Relaxed structures from a DFT study of the reaction O-TaCl4* + NH3 → O-TaCl3(NH2)* + HCl (co-reactant's ligand exchange; following O-H* + TaCl5 → O-TaCl4* + HCl; the grafted Ta is bonded to one O and one OH of the surface) on α-cristobalite SiO2(101) with 4.9 single silanols per nm²

They can include metastable forms and reference structures, such as a clean host or a free molecule. Learned potentials proposed many of the starting structures, and made any amorphous part.

A slab (Cl3H17NO64Si32Ta), relaxed in r2SCAN+rVV10 with the first 40 atoms held:
118
Lattice="12.8567 0 0 -2.0524 12.6918 0 0 0 25" pbc="T T F"
H 7.08 2.814 6
H 3.353 5.987 6
H -0.375 9.16 6
H 8.755 12.333 6
H 1.73 0.184 6.474
H 10.859 3.357 6.474
H 7.132 6.53 6.474
H 3.405 9.703 6.474
O 5.86 1.102 7.332
O 2.133 4.275 7.332
O 11.262 7.448 7.332
O 7.535 10.621 7.332
Si 6.589 2.542 7.355
Si 2.862 5.715 7.355
Si -0.866 8.888 7.355
Si 8.264 12.061 7.355
Si 2.254 0.295 7.843
O 9.267 0.518 7.774
Si 11.383 3.467 7.843
O 5.539 3.691 7.774
Si 7.656 6.64 7.843
O 1.812 6.864 7.774
Si 3.929 9.813 7.843
O 10.941 10.037 7.774
O 0 2.816 7.898
O 9.129 5.989 7.898
O 5.402 9.162 7.898
O 1.675 12.335 7.898
Si 5.232 0.017 8.345
O 2.383 1.84 8.29
Si 1.505 3.19 8.345
O 11.512 5.013 8.29
Si 10.634 6.363 8.345
O 7.785 8.186 8.29
Si 6.907 9.536 8.345
O 4.058 11.358 8.29
O 7.806 2.577 8.414
O 4.078 5.75 8.414
O 0.351 8.923 8.414
O 9.481 12.096 8.414
Si 9.109 1.721 8.849
Si 1.649 8.063 8.848
Si 10.778 11.238 8.849
O 10.408 2.679 8.862
Si 5.378 4.891 8.852
O 6.678 5.849 8.863
O 2.95 9.021 8.865
O -0.773 12.19 8.864
O 5.233 0.626 9.844
O 1.526 3.854 9.811
O 10.66 7.02 9.817
O 6.913 10.173 9.828
O 8.951 1.142 10.348
O 5.204 4.3 10.347
O 1.449 7.465 10.335
O 10.564 10.664 10.342
O 0.148 2.157 11.245
O 9.198 5.372 11.227
Si 4.61 0.433 11.32
Si 0.879 3.601 11.261
Si 9.99 6.782 11.26
O 5.448 8.563 11.291
Si 6.254 9.969 11.285
O 1.746 11.723 11.369
O -0.169 4.781 11.605
O 8.977 7.99 11.603
O 5.272 11.203 11.622
O 3.614 1.659 11.655
Si 9.462 1.385 11.866
Si 5.703 4.536 11.872
Si 1.942 7.66 11.863
Si 11.074 10.853 11.866
O -0.32 10.19 12.039
O 10.928 0.766 12.123
O 7.17 3.916 12.123
O 3.412 7.041 12.089
O 9.578 2.957 12.209
O 5.828 6.113 12.195
O 2.077 9.232 12.223
O -1.616 12.413 12.25
O 5.787 0.451 12.427
Si 12.481 1.113 12.377
O 2.057 3.67 12.362
Si 8.714 4.312 12.36
O 11.153 6.789 12.385
Si 4.947 7.453 12.363
O 7.426 9.974 12.401
Si 1.206 10.581 12.373
Si -0.392 5.914 12.745
O 8.411 0.634 12.834
Si 3.366 2.813 12.77
O 0.893 6.895 12.827
Si 8.746 9.109 12.753
O 10.019 10.101 12.831
Si 5.086 12.33 12.779
O 4.654 3.788 12.851
O -0.144 1.78 13.844
O 8.938 4.973 13.83
O 5.08 8.044 13.873
O 1.383 11.089 13.91
H 0.769 1.78 14.168
O 2.942 2.181 14.201
H 9.843 4.936 14.171
O -0.755 5.213 14.168
H 5.977 8.182 14.203
O 8.393 8.407 14.177
O 4.856 11.654 14.233
H -0.318 4.384 14.389
H 8.82 7.572 14.392
H 3.261 9.261 14.581
H 3.521 1.583 14.692
H 5.624 11.481 14.78
N 2.735 9.353 15.443
Cl -0.82 9.944 15.561
Ta 1.362 10.663 15.763
H 3.084 8.728 16.154
Cl 4.111 0.115 16.334
Cl 1.383 10.012 18.009
